Relaxed structures from a DFT study of the coincidence interface of B20 CoSi(001) with Ta-terminated WC-type TaN(0001)

They can include metastable forms and reference structures, such as a clean host or a free molecule. Learned potentials proposed many of the starting structures, and made any amorphous part.

A slab (Co80N63Si80Ta84, net moment 0.3 μB), relaxed in r2SCAN with the first 74 atoms held:
307
Lattice="8.7644 0 0 -4.3822 17.5288 0 0 0 33.677" pbc="T T F"
N -0.018 4.941 13.828
N 5.828 0.007 13.922
N 7.292 2.448 13.89
N 1.429 2.474 13.863
N 4.379 2.505 13.876
N 2.913 4.954 13.855
N 5.825 4.983 13.852
N -1.473 7.415 13.885
N 1.437 7.44 13.853
N 4.38 7.473 13.908
N 0.001 9.927 13.873
N 2.921 9.933 13.932
N 5.843 9.959 13.935
N 1.44 12.474 13.943
N -1.473 17.503 13.922
N 4.363 17.49 13.933
N -1.463 12.439 13.99
N 4.381 12.469 14.024
N -2.93 14.991 14.014
N 0.008 15.025 13.952
N 2.909 14.967 14.008
Ta 7.297 4.138 15.224
Ta 2.89 1.722 15.253
Ta 4.364 4.226 15.346
Ta 2.886 6.648 15.266
Ta -1.422 9.074 15.26
Ta 0.023 1.628 15.396
Ta 5.803 1.726 15.435
Ta 1.437 4.118 15.408
Ta 0.008 6.552 15.359
Ta 5.821 6.644 15.441
Ta 1.441 9.048 15.415
Ta 4.381 9.159 15.424
Ta 0.008 11.543 15.411
Ta 2.894 11.606 15.38
Ta 1.414 14.095 15.448
Ta -1.439 14.159 15.381
Ta -0.01 16.722 15.394
Ta 2.881 16.682 15.351
Ta 5.858 11.592 15.544
Ta -2.922 16.674 15.523
Ta 4.412 14.145 15.576
Co 3.571 2.941 17.347
Co 7.95 3.071 17.353
Si 2.756 5.24 17.421
Si 7.116 5.425 17.429
Co 3.635 7.631 17.389
Co -0.873 7.708 17.373
Si 2.671 0.666 17.508
Si 7.155 0.812 17.476
Si 2.774 9.882 17.515
Si -1.777 9.964 17.555
Co 3.743 12.031 17.6
Co -0.918 12.128 17.576
Co -0.904 16.055 17.587
Co 3.705 16.214 17.566
Si 2.769 14.113 17.664
Si 1.377 7.549 17.843
Si 1.381 12.011 17.751
Si -1.949 14.087 17.77
Si 1.373 16.198 17.75
Si 5.741 3.105 17.93
Si 1.378 2.992 17.973
Si 5.742 7.591 18.12
Co 4.888 0.867 18.211
Co 0.522 5.383 18.151
Co 4.878 5.384 18.193
Co 0.504 9.844 18.159
Co 0.491 0.895 18.334
Co 4.858 9.792 18.422
Si 5.748 11.91 18.438
Co 0.541 14.1 18.369
Si -3.023 16.18 18.37
Co 4.791 14.097 18.625
Ta -0.011 1.606 6.679
Ta 2.91 1.607 6.677
Ta 5.832 1.607 6.678
Ta 1.45 4.12 6.658
Ta 4.371 4.121 6.658
Ta 7.293 4.121 6.657
Ta -0.01 6.638 6.66
Ta 2.912 6.639 6.662
Ta 5.832 6.639 6.663
Ta -1.471 9.151 6.685
Ta 1.452 9.151 6.684
Ta 4.373 9.151 6.688
Ta -0.01 11.651 6.711
Ta 2.913 11.651 6.715
Ta 5.833 11.651 6.717
Ta -1.471 14.142 6.725
Ta 1.452 14.142 6.723
Ta 4.373 14.141 6.729
Ta -2.932 16.633 6.71
Ta -0.01 16.634 6.706
Ta 2.912 16.633 6.709
N 1.449 2.449 8.14
N 4.371 2.449 8.14
N 7.293 2.448 8.14
N -0.011 4.961 8.126
N 2.91 4.962 8.127
N 5.832 4.962 8.128
N -1.471 7.473 8.139
N 1.451 7.473 8.138
N 4.372 7.474 8.141
N -0.009 9.979 8.166
N 2.913 9.98 8.169
N 5.833 9.98 8.171
N -1.471 12.477 8.195
N 1.453 12.477 8.193
N 4.374 12.478 8.199
N -2.932 14.971 8.2
N -0.01 14.971 8.194
N 2.914 14.971 8.198
N -1.473 17.47 8.171
N 1.451 17.47 8.171
N 4.372 17.469 8.173
Ta 1.449 4.127 9.543
Ta 4.371 4.128 9.544
Ta 7.292 4.127 9.541
Ta -0.011 6.635 9.546
Ta 2.911 6.636 9.548
Ta -0.012 1.618 9.568
Ta 2.91 1.62 9.564
Ta 5.832 1.619 9.567
Ta 5.832 6.637 9.551
Ta -1.471 9.142 9.573
Ta 1.452 9.142 9.573
Ta 4.373 9.143 9.58
Ta -0.009 11.645 9.604
Ta 2.914 11.645 9.61
Ta 5.834 11.646 9.616
Ta -1.471 14.144 9.622
Ta 1.452 14.144 9.618
Ta 4.373 14.144 9.631
Ta -2.933 16.643 9.606
Ta -0.011 16.644 9.598
Ta 2.912 16.643 9.602
N 7.291 2.449 11.006
N 1.445 2.458 11.005
N 4.374 2.459 11.006
N -0.008 4.96 10.987
N 2.908 4.96 10.99
N 5.829 4.967 10.991
N -1.474 7.462 11.004
N 1.449 7.469 11.002
N 4.375 7.471 11.011
N -0.005 9.97 11.031
N 2.915 9.972 11.042
N 5.831 9.977 11.046
N -1.475 17.476 11.043
N 1.45 17.483 11.043
N 4.374 17.476 11.05
N -1.473 12.475 11.076
N 1.453 12.477 11.067
N 4.378 12.478 11.087
N -2.934 14.977 11.088
N -0.009 14.978 11.071
N 2.915 14.972 11.08
Ta 2.909 1.628 12.444
Ta 1.448 4.129 12.441
Ta 4.371 4.137 12.436
Ta 7.288 4.126 12.417
Ta -0.012 6.623 12.437
Ta 2.912 6.63 12.431
Ta -0.015 1.62 12.467
Ta 5.83 1.631 12.472
Ta 5.829 6.634 12.458
Ta -1.472 9.128 12.454
Ta 1.455 9.131 12.473
Ta 4.376 9.137 12.49
Ta -0.007 11.636 12.503
Ta 2.917 11.637 12.514
Ta 5.835 11.64 12.545
Ta -1.467 14.144 12.533
Ta 1.453 14.146 12.528
Ta -2.934 16.648 12.529
Ta 2.91 16.648 12.503
Ta -0.01 16.66 12.499
Ta 4.375 14.142 12.568
Co 2.655 4.356 19.505
Co 7.028 4.38 19.478
Co 2.613 8.779 19.542
Si 3.553 2.198 19.595
Si 7.912 2.226 19.59
Si 3.535 6.64 19.573
Si -0.826 6.657 19.556
Co -1.703 8.826 19.591
Co 2.62 17.488 19.585
Si -0.8 11.049 19.695
Si 3.518 11.029 19.738
Co 2.608 13.116 19.718
Co -1.684 17.503 19.674
Co -1.705 13.164 19.818
Si -0.813 15.351 19.781
Si 3.489 15.407 19.801
Si 0.516 4.418 20.331
Si 4.903 4.428 20.35
Si 4.908 0.026 20.447
Co 5.795 6.572 20.441
Si 0.512 8.826 20.375
Si 0.512 0.044 20.494
Co 1.41 2.176 20.482
Co 5.785 2.165 20.452
Co 1.398 6.555 20.451
Si 4.909 8.813 20.467
Si 0.521 13.18 20.534
Co 1.401 10.927 20.59
Co 5.796 10.949 20.612
Co 1.391 15.304 20.64
Si 4.9 13.184 20.652
Co -2.974 15.337 20.667
Co 3.605 3.117 21.734
Co 7.963 3.12 21.72
Co -0.774 7.483 21.736
Co 3.588 7.478 21.745
Si 7.08 0.881 21.847
Si 2.715 5.241 21.775
Si 7.094 5.247 21.769
Si 2.715 0.881 21.859
Si -1.645 9.622 21.862
Si 2.713 9.599 21.869
Co -0.768 11.862 21.891
Co 3.562 11.853 21.885
Co -0.769 16.271 21.888
Co 3.57 16.283 21.877
Si -1.659 14.021 21.979
Si 2.706 14.01 21.959
Si 1.337 3.065 22.604
Si 5.727 3.064 22.608
Co 0.468 5.299 22.647
Si 1.352 7.43 22.62
Si 5.732 7.422 22.62
Co 0.463 0.926 22.722
Co 4.855 0.926 22.724
Co 4.853 5.295 22.657
Co 0.473 9.661 22.734
Co 4.854 9.662 22.744
Si 1.345 11.802 22.742
Si 5.733 11.804 22.747
Si -3.055 16.218 22.739
Si 1.341 16.218 22.736
Co 0.478 14.059 22.829
Co 4.844 14.053 22.823
Co 2.653 4.368 23.933
Co 7.04 4.373 23.935
Co 2.656 0.001 24.019
Co 7.037 0.006 24.03
Si 3.545 2.248 24.038
Si 7.924 2.248 24.037
Si -0.829 6.598 24.03
Si 3.55 6.6 24.03
Co -1.725 8.724 23.975
Co 2.655 8.729 24.001
Si -0.828 10.971 24.119
Si 3.544 10.965 24.126
Co -1.724 13.124 24.084
Co 2.643 13.125 24.081
Si -0.843 15.383 24.138
Si 3.542 15.386 24.137
Si 0.53 4.434 24.832
Si 4.916 4.434 24.833
Si 0.52 0.068 24.903
Si 4.907 0.072 24.904
Co 1.412 2.215 24.863
Co 5.794 2.217 24.867
Co 1.414 6.571 24.854
Co 5.798 6.574 24.857
Si 0.537 8.794 24.881
Si 4.921 8.793 24.886
Co 5.804 10.936 24.932
Co 1.409 10.951 24.949
Si 0.528 13.187 24.964
Si 4.911 13.184 24.953
Co 1.415 15.348 24.951
Co -2.975 15.36 24.952
Co 3.552 3.151 26.133
Co 7.934 3.15 26.134
Co -0.826 7.5 26.144
Co 3.559 7.496 26.149
Co -0.831 11.875 26.226
Co 3.553 11.879 26.223
Co -0.83 16.305 26.212
Co 3.544 16.301 26.219
Si 2.675 0.93 26.441
Si 7.057 0.928 26.441
Si 2.676 5.28 26.408
Si 7.059 5.28 26.407
Si -1.699 9.631 26.465
Si 2.686 9.63 26.454
Si -1.698 14.047 26.485
Si 2.679 14.043 26.498
Co 0.488 0.985 27.013
Co 4.871 0.987 27.015
Si 1.312 3.146 27.023
Si 5.695 3.147 27.027
Co 0.489 5.334 26.973
Co 4.872 5.333 26.973
Si 1.32 7.486 27.037
Si 5.7 7.486 27.044
Co 0.494 9.693 27.028
Co 4.878 9.689 27.038
Si 1.32 11.89 27.104
Si 5.69 11.875 27.103
Co 0.489 14.11 27.073
Co 4.876 14.111 27.067
Si -3.071 16.305 27.089
Si 1.308 16.302 27.098

A slab (Co80N63Si80Ta84), relaxed in r2SCAN with the first 74 atoms held:
307
Lattice="8.7644 0 0 -4.3822 17.5288 0 0 0 34.5914" pbc="T T F"
N 7.292 2.448 16.939
N 1.429 2.474 16.912
N 4.379 2.505 16.925
N -0.018 4.941 16.876
N 2.913 4.954 16.903
N 5.825 4.983 16.901
N -1.473 7.415 16.933
N 1.437 7.44 16.902
N 0.001 9.927 16.922
N 5.828 0.007 16.971
N 4.38 7.473 16.957
N 2.921 9.933 16.981
N 5.843 9.959 16.984
N -1.463 12.439 17.039
N 1.44 12.474 16.991
N 0.008 15.025 17
N -1.473 17.503 16.971
N 4.363 17.49 16.982
N 4.381 12.469 17.073
N -2.93 14.991 17.063
N 2.909 14.967 17.057
Ta 2.89 1.722 18.301
Ta 7.297 4.138 18.273
Ta 2.886 6.648 18.315
Ta -1.422 9.074 18.309
Ta 0.023 1.628 18.444
Ta 4.364 4.226 18.395
Ta 0.008 6.552 18.408
Ta 2.894 11.606 18.429
Ta -1.439 14.159 18.43
Ta -0.01 16.722 18.443
Ta 2.881 16.682 18.4
Ta 5.803 1.726 18.483
Ta 1.437 4.118 18.456
Ta 5.821 6.644 18.489
Ta 1.441 9.048 18.464
Ta 4.381 9.159 18.473
Ta 0.008 11.543 18.459
Ta 1.414 14.095 18.496
Ta 5.858 11.592 18.592
Ta 4.412 14.145 18.624
Ta -2.922 16.674 18.571
Co 3.571 2.941 20.396
Co 7.95 3.071 20.401
Co 3.635 7.631 20.438
Co -0.873 7.708 20.422
Si 7.155 0.812 20.524
Si 2.756 5.24 20.47
Si 7.116 5.425 20.478
Si 2.671 0.666 20.557
Si 2.774 9.882 20.564
Si -1.777 9.964 20.604
Co 3.743 12.031 20.649
Co -0.918 12.128 20.625
Co -0.904 16.055 20.635
Co 3.705 16.214 20.615
Si 2.769 14.113 20.713
Si 1.381 12.011 20.8
Si -1.949 14.087 20.819
Si 1.373 16.198 20.799
Si 1.377 7.549 20.891
Si 1.378 2.992 21.022
Si 5.741 3.105 20.978
Co 0.522 5.383 21.199
Co 4.878 5.384 21.242
Si 5.742 7.591 21.169
Co 0.504 9.844 21.208
Co 4.888 0.867 21.259
Co 0.491 0.895 21.383
Co 0.541 14.1 21.417
Si -3.023 16.18 21.418
Co 4.858 9.792 21.47
Si 5.748 11.91 21.487
Co 4.791 14.097 21.673
Si 1.392 3.857 6.63
Si 2.993 6.511 6.659
Si 3 2.278 6.937
Si -3.029 17.128 6.884
Co 5.12 6.435 7.316
Si 1.454 8.178 7.34
Co -0.627 3.936 7.369
Si 5.817 4.313 7.408
Co 0.947 5.909 7.372
Si -1.366 6.032 7.361
Si 2.848 10.555 7.409
Si -2.893 12.995 7.394
Si -1.51 15.348 7.378
Co 0.955 1.764 7.493
Si 7.263 1.933 7.532
Co 3.383 4.502 7.484
Co 3.656 8.467 7.503
Si 5.9 8.538 7.478
Si -1.526 10.825 7.463
Si 1.481 12.66 7.537
Co 3.425 0.143 7.588
Si 2.839 15.032 7.57
Co -3.692 15.088 7.625
Si 1.382 17.474 7.57
Co 4.979 2.289 7.676
Co -0.69 8.095 7.699
Co 0.608 10.45 7.681
Co 5.084 10.614 7.713
Co 3.692 12.837 7.739
Co -0.702 12.937 7.7
Co 0.615 15.29 7.749
Co 3.698 17.366 7.665
Ta 2.913 6.625 9.54
Ta 1.465 4.083 9.553
Ta 5.878 6.653 9.614
Ta -0.027 1.592 9.741
Ta 2.922 1.605 9.67
Ta 4.393 4.099 9.693
Ta 7.291 4.058 9.663
Ta 0.079 6.661 9.673
Ta -1.454 9.23 9.74
Ta 1.504 9.199 9.734
Ta -2.952 16.665 9.67
Ta 5.834 1.542 9.809
Ta 4.337 9.191 9.755
Ta 0.027 11.688 9.809
Ta 2.89 11.675 9.817
Ta 5.829 11.714 9.79
Ta 1.454 14.128 9.805
Ta -1.491 14.176 9.771
Ta 4.332 14.166 9.822
Ta -0.023 16.635 9.783
Ta 2.868 16.6 9.792
N 1.445 2.446 11.14
N -0.003 4.959 11.098
N 2.916 4.957 11.079
N 5.842 4.977 11.13
N -1.45 7.498 11.133
N 1.468 7.465 11.133
N 4.391 7.475 11.126
N 4.37 2.441 11.182
N 7.289 2.441 11.208
N -0.002 9.989 11.221
N 2.93 9.979 11.249
N 5.839 10.004 11.216
N -2.946 14.988 11.232
N -1.488 17.481 11.189
N 4.361 17.458 11.209
N -1.469 12.495 11.253
N 1.444 12.472 11.293
N 4.375 12.48 11.275
N -0.027 14.968 11.252
N 2.905 14.957 11.294
N 1.427 17.443 11.271
Ta 1.451 4.127 12.54
Ta 2.924 6.63 12.545
Ta -0.014 1.619 12.62
Ta 2.902 1.624 12.597
Ta 5.827 1.618 12.645
Ta 4.373 4.131 12.573
Ta 7.297 4.13 12.574
Ta -0.002 6.632 12.565
Ta 5.841 6.637 12.565
Ta -1.464 9.142 12.623
Ta 1.46 9.133 12.627
Ta 4.382 9.135 12.634
Ta -2.941 16.648 12.644
Ta -0.011 11.643 12.684
Ta 2.917 11.641 12.695
Ta 5.836 11.649 12.686
Ta 1.444 14.142 12.7
Ta 4.37 14.145 12.708
Ta -1.48 14.151 12.684
Ta -0.026 16.642 12.669
Ta 2.905 16.639 12.68
N 1.446 2.466 14.038
N -0.002 4.959 14.011
N 2.907 4.963 14.006
N 5.832 4.971 14.021
N -1.469 7.456 14.036
N 1.457 7.459 14.03
N 4.379 7.461 14.038
N 4.367 2.465 14.051
N 7.293 2.456 14.057
N -0.001 9.962 14.085
N 2.918 9.963 14.1
N 5.835 9.972 14.098
N -1.475 12.475 14.138
N 1.452 12.475 14.137
N -2.936 14.982 14.144
N -0.016 14.978 14.134
N 2.912 14.972 14.15
N -1.486 17.482 14.09
N 1.444 17.484 14.109
N 4.374 17.478 14.102
N 4.379 12.476 14.154
Ta -0.015 1.624 15.514
Ta 2.906 1.632 15.487
Ta 5.828 1.635 15.526
Ta 1.449 4.132 15.472
Ta 4.37 4.14 15.474
Ta 7.289 4.13 15.457
Ta -0.009 6.621 15.472
Ta 2.914 6.627 15.463
Ta 5.831 6.631 15.493
Ta -1.47 9.121 15.502
Ta 1.457 9.124 15.522
Ta 4.378 9.131 15.538
Ta -0.007 11.633 15.561
Ta 2.918 11.634 15.574
Ta 5.836 11.637 15.601
Ta -1.47 14.145 15.588
Ta 1.451 14.146 15.589
Ta 4.375 14.143 15.627
Ta -2.936 16.652 15.577
Ta -0.014 16.663 15.554
Ta 2.909 16.652 15.56
Co 2.674 4.343 22.542
Co 7.045 4.379 22.514
Si 3.568 2.191 22.641
Si 7.916 2.225 22.639
Si 3.54 6.643 22.617
Si -0.808 6.666 22.605
Co -1.699 8.834 22.632
Co 2.632 8.781 22.59
Co 2.639 17.48 22.632
Co -1.68 17.498 22.719
Si 3.512 11.029 22.798
Si -0.781 11.053 22.753
Co 2.623 13.115 22.768
Si -0.799 15.35 22.84
Co -1.7 13.165 22.869
Si 3.487 15.397 22.861
Si 0.536 4.425 23.36
Si 4.919 4.422 23.378
Si 0.529 8.835 23.413
Si 0.518 0.041 23.536
Si 4.925 0.021 23.483
Co 1.421 2.175 23.511
Co 5.792 2.173 23.485
Co 1.411 6.582 23.472
Co 5.804 6.584 23.463
Si 4.914 8.812 23.505
Co 1.397 10.954 23.645
Si 0.536 13.183 23.59
Co 5.801 10.956 23.656
Si 4.899 13.183 23.7
Co -2.97 15.334 23.716
Co 1.398 15.322 23.69
Co -0.777 3.123 24.748
Co 3.613 3.115 24.762
Si 2.719 5.251 24.796
Si 7.105 5.26 24.795
Co -0.776 7.498 24.766
Co 3.599 7.481 24.782
Si 2.723 0.892 24.911
Si 7.091 0.892 24.891
Si -1.645 9.631 24.922
Si 2.714 9.613 24.912
Co -0.768 16.275 24.935
Co 3.595 16.279 24.935
Co -0.771 11.864 24.951
Co 3.585 11.854 24.951
Si 2.707 14.018 25.028
Si -1.656 14.032 25.051
Si 1.349 3.066 25.637
Si 5.737 3.062 25.634
Co 0.469 5.281 25.621
Co 4.857 5.282 25.624
Si 1.354 7.426 25.645
Co 0.462 0.918 25.724
Co 4.861 0.915 25.717
Si 5.744 7.422 25.654
Co 0.475 9.641 25.731
Co 4.849 9.642 25.737
Si 1.354 11.801 25.8
Si 5.741 11.799 25.812
Co 0.475 14.041 25.835
Si -3.036 16.217 25.805
Si 1.348 16.212 25.795
Co 4.84 14.043 25.854
Co 2.721 4.375 26.915
Co 7.103 4.375 26.91
Co 2.719 0.029 27.039
Co 7.1 0.03 27.035
Co -1.659 8.713 26.998
Co 2.722 8.711 27.001
Co -1.664 13.124 27.126
Co 2.717 13.123 27.125
Si 3.566 2.25 27.202
Si 7.945 2.252 27.205
Si -0.81 6.574 27.17
Si 3.572 6.573 27.175
Si -0.819 10.942 27.285
Si 3.56 10.941 27.291
Si -0.828 15.389 27.316
Si 3.549 15.393 27.321
Co 1.381 6.513 27.731
Co 5.765 6.512 27.736
Co 1.376 2.196 27.756
Co 5.76 2.198 27.758
Si 0.564 4.355 27.766
Si 4.947 4.354 27.765
Si 0.57 8.675 27.833
Si 4.951 8.671 27.837
Si 0.563 0.006 27.879
Si 4.946 0.008 27.872
Co 1.373 10.876 27.857
Co 5.756 10.872 27.86
Si 0.568 13.083 27.941
Co -3.017 15.327 27.887
Co 1.366 15.331 27.885
Si 4.949 13.076 27.952

A slab (Co80N63Si80Ta84, net moment 11.7 μB), relaxed in r2SCAN with the first 74 atoms held:
307
Lattice="8.7644 0 0 -4.3822 17.5288 0 0 0 34.5914" pbc="T T F"
N 7.292 2.448 16.939
N 1.429 2.474 16.912
N 4.379 2.505 16.925
N -0.018 4.941 16.876
N 2.913 4.954 16.903
N 5.825 4.983 16.901
N -1.473 7.415 16.933
N 1.437 7.44 16.902
N 0.001 9.927 16.922
N 5.828 0.007 16.971
N 4.38 7.473 16.957
N 2.921 9.933 16.981
N 5.843 9.959 16.984
N -1.463 12.439 17.039
N 1.44 12.474 16.991
N 0.008 15.025 17
N -1.473 17.503 16.971
N 4.363 17.49 16.982
N 4.381 12.469 17.073
N -2.93 14.991 17.063
N 2.909 14.967 17.057
Ta 2.89 1.722 18.301
Ta 7.297 4.138 18.273
Ta 2.886 6.648 18.315
Ta -1.422 9.074 18.309
Ta 0.023 1.628 18.444
Ta 4.364 4.226 18.395
Ta 0.008 6.552 18.408
Ta 2.894 11.606 18.429
Ta -1.439 14.159 18.43
Ta -0.01 16.722 18.443
Ta 2.881 16.682 18.4
Ta 5.803 1.726 18.483
Ta 1.437 4.118 18.456
Ta 5.821 6.644 18.489
Ta 1.441 9.048 18.464
Ta 4.381 9.159 18.473
Ta 0.008 11.543 18.459
Ta 1.414 14.095 18.496
Ta 5.858 11.592 18.592
Ta 4.412 14.145 18.624
Ta -2.922 16.674 18.571
Co 3.571 2.941 20.396
Co 7.95 3.071 20.401
Co 3.635 7.631 20.438
Co -0.873 7.708 20.422
Si 7.155 0.812 20.524
Si 2.756 5.24 20.47
Si 7.116 5.425 20.478
Si 2.671 0.666 20.557
Si 2.774 9.882 20.564
Si -1.777 9.964 20.604
Co 3.743 12.031 20.649
Co -0.918 12.128 20.625
Co -0.904 16.055 20.635
Co 3.705 16.214 20.615
Si 2.769 14.113 20.713
Si 1.381 12.011 20.8
Si -1.949 14.087 20.819
Si 1.373 16.198 20.799
Si 1.377 7.549 20.891
Si 1.378 2.992 21.022
Si 5.741 3.105 20.978
Co 0.522 5.383 21.199
Co 4.878 5.384 21.242
Si 5.742 7.591 21.169
Co 0.504 9.844 21.208
Co 4.888 0.867 21.259
Co 0.491 0.895 21.383
Co 0.541 14.1 21.417
Si -3.023 16.18 21.418
Co 4.858 9.792 21.47
Si 5.748 11.91 21.487
Co 4.791 14.097 21.673
Si 1.375 3.835 6.594
Si 2.991 6.483 6.645
Si 2.985 2.267 6.894
Si -3.051 17.116 6.862
Co 5.106 6.378 7.349
Co -0.627 3.933 7.376
Si 5.826 4.249 7.392
Co 0.94 5.895 7.382
Si -1.388 6.022 7.394
Si 1.462 8.148 7.352
Si 2.846 10.514 7.431
Si -2.897 12.968 7.392
Si -1.523 15.368 7.383
Co 0.94 1.744 7.482
Si 7.251 1.935 7.531
Co 3.371 4.467 7.467
Co 3.662 8.43 7.523
Si 5.893 8.506 7.479
Si -1.53 10.793 7.453
Si 1.491 12.638 7.539
Co 3.423 0.115 7.566
Si 2.844 15.02 7.578
Co -3.695 15.065 7.62
Si 1.384 17.469 7.57
Co 4.958 2.237 7.657
Co -0.689 8.106 7.689
Co 0.608 10.442 7.68
Co 5.083 10.604 7.71
Co -0.696 12.925 7.681
Co 0.609 15.262 7.725
Co 3.686 17.351 7.66
Co 3.693 12.811 7.752
Ta 2.914 6.617 9.542
Ta 1.467 4.082 9.55
Ta 5.876 6.666 9.633
Ta -0.029 1.596 9.735
Ta 2.921 1.607 9.659
Ta 4.398 4.103 9.685
Ta 7.294 4.062 9.668
Ta 0.077 6.664 9.676
Ta -1.46 9.232 9.742
Ta 1.501 9.195 9.736
Ta -2.951 16.666 9.663
Ta 5.832 1.546 9.805
Ta 4.338 9.189 9.762
Ta 0.021 11.686 9.809
Ta 2.889 11.668 9.824
Ta 5.827 11.71 9.793
Ta 1.456 14.124 9.802
Ta -1.491 14.175 9.766
Ta 4.337 14.165 9.824
Ta -0.026 16.631 9.78
Ta 2.868 16.601 9.794
N 1.446 2.447 11.136
N -0.002 4.962 11.099
N 2.917 4.957 11.079
N 5.843 4.98 11.131
N -1.45 7.5 11.139
N 1.469 7.464 11.135
N 4.39 7.477 11.132
N 4.37 2.443 11.174
N 7.289 2.444 11.207
N -0.003 9.99 11.222
N 5.838 10.004 11.22
N -2.945 14.988 11.23
N -0.027 14.967 11.248
N -1.488 17.48 11.182
N 4.361 17.458 11.205
N 2.928 9.978 11.252
N -1.471 12.494 11.253
N 1.443 12.47 11.292
N 4.373 12.479 11.277
N 2.906 14.956 11.291
N 1.426 17.444 11.267
Ta 1.452 4.127 12.538
Ta 2.924 6.629 12.547
Ta -0.014 1.619 12.617
Ta 2.902 1.624 12.592
Ta 5.827 1.618 12.643
Ta 4.373 4.131 12.571
Ta 7.297 4.13 12.575
Ta -0.002 6.632 12.568
Ta 5.841 6.637 12.572
Ta -1.464 9.142 12.626
Ta 1.459 9.133 12.629
Ta 4.381 9.135 12.638
Ta -2.941 16.648 12.641
Ta -0.012 11.644 12.685
Ta 2.916 11.641 12.698
Ta 5.836 11.649 12.688
Ta 1.444 14.142 12.699
Ta 4.371 14.145 12.709
Ta -1.48 14.151 12.682
Ta -0.025 16.643 12.666
Ta 2.905 16.64 12.679
N 1.446 2.466 14.035
N 4.367 2.465 14.049
N -0.001 4.959 14.011
N 2.908 4.963 14.006
N 5.832 4.97 14.021
N -1.469 7.456 14.038
N 1.457 7.459 14.032
N 4.379 7.461 14.041
N 7.293 2.455 14.055
N -0.001 9.963 14.086
N 2.917 9.963 14.101
N 5.834 9.972 14.1
N -1.475 12.476 14.138
N 1.452 12.476 14.137
N -2.936 14.983 14.142
N -0.016 14.979 14.133
N 2.912 14.973 14.148
N -1.485 17.482 14.087
N 1.443 17.484 14.107
N 4.374 17.478 14.1
N 4.379 12.476 14.155
Ta -0.015 1.624 15.513
Ta 2.906 1.632 15.486
Ta 5.828 1.635 15.525
Ta 1.449 4.131 15.472
Ta 4.37 4.139 15.474
Ta 7.289 4.129 15.457
Ta -0.009 6.62 15.473
Ta 2.913 6.626 15.464
Ta 5.831 6.631 15.495
Ta -1.47 9.121 15.503
Ta 1.457 9.124 15.523
Ta 4.378 9.131 15.54
Ta -0.007 11.633 15.562
Ta 2.917 11.634 15.575
Ta 5.836 11.638 15.602
Ta -1.47 14.146 15.588
Ta 1.45 14.147 15.589
Ta 4.375 14.143 15.627
Ta -2.936 16.652 15.576
Ta -0.015 16.663 15.553
Ta 2.909 16.652 15.56
Co 7.027 4.376 22.519
Si 3.556 2.187 22.63
Si 7.902 2.223 22.636
Co 2.635 4.347 22.559
Si 3.54 6.646 22.619
Si -0.827 6.662 22.599
Co -1.71 8.833 22.639
Co 2.612 8.775 22.598
Co 2.612 17.482 22.643
Si -0.788 11.049 22.744
Co -1.685 17.494 22.724
Si 3.507 11.03 22.788
Co 2.604 13.117 22.777
Si -0.811 15.345 22.841
Co -1.711 13.152 22.881
Si 3.481 15.403 22.857
Si 0.507 4.421 23.37
Si 4.918 4.43 23.387
Si 0.509 8.841 23.408
Si 0.512 0.039 23.537
Si 4.904 0.024 23.493
Co 1.422 2.172 23.529
Co 5.779 2.166 23.519
Co 1.395 6.557 23.492
Co 5.797 6.58 23.477
Si 4.911 8.81 23.509
Si 0.522 13.178 23.592
Co 1.398 10.942 23.672
Co 5.799 10.959 23.679
Si 4.898 13.194 23.706
Co -2.98 15.34 23.726
Co 1.387 15.306 23.713
Co 3.608 3.128 24.741
Co -0.782 3.131 24.758
Si 2.71 5.257 24.831
Si 7.087 5.26 24.817
Co -0.756 7.498 24.767
Co 3.596 7.479 24.789
Si 2.701 0.879 24.931
Si 7.084 0.892 24.915
Si -1.661 9.62 24.935
Si 2.711 9.604 24.935
Co 3.591 11.861 24.946
Co -0.754 16.273 24.944
Co 3.586 16.285 24.938
Co -0.771 11.867 24.953
Si 2.702 14.018 25.046
Si -1.678 14.037 25.067
Co 0.446 5.303 25.649
Co 0.452 0.92 25.742
Co 4.83 0.943 25.735
Si 1.332 3.064 25.662
Si 5.722 3.066 25.666
Co 4.842 5.284 25.661
Si 1.348 7.429 25.683
Si 5.732 7.421 25.675
Co 0.452 9.656 25.749
Co 4.84 9.66 25.756
Si 1.344 11.798 25.828
Si 5.73 11.8 25.84
Si -3.053 16.218 25.826
Si 1.335 16.214 25.826
Co 4.827 14.044 25.877
Co 0.449 14.054 25.855
Co 2.696 4.35 26.922
Co 7.085 4.356 26.924
Co 7.074 0.011 27.049
Co -1.674 8.687 26.997
Co 2.71 8.699 27.022
Co 2.701 0.003 27.053
Co -1.68 13.101 27.13
Co 2.694 13.097 27.119
Si 3.575 2.237 27.28
Si 7.954 2.233 27.264
Si -0.793 6.558 27.252
Si 3.583 6.552 27.254
Si -0.804 10.927 27.35
Si 3.576 10.927 27.361
Si -0.816 15.378 27.383
Si 3.562 15.377 27.386
Co 1.378 2.183 27.821
Co 5.765 2.183 27.839
Si 0.552 4.369 27.834
Si 4.931 4.357 27.83
Co 1.395 6.5 27.807
Co 5.773 6.499 27.811
Si 0.544 0.026 27.938
Si 4.93 0.014 27.932
Si 0.557 8.684 27.891
Si 4.943 8.685 27.892
Co 1.383 10.861 27.931
Co 5.772 10.856 27.938
Si 0.553 13.089 27.994
Si 4.934 13.089 28.01
Co -3.011 15.316 27.952
Co 1.376 15.306 27.952
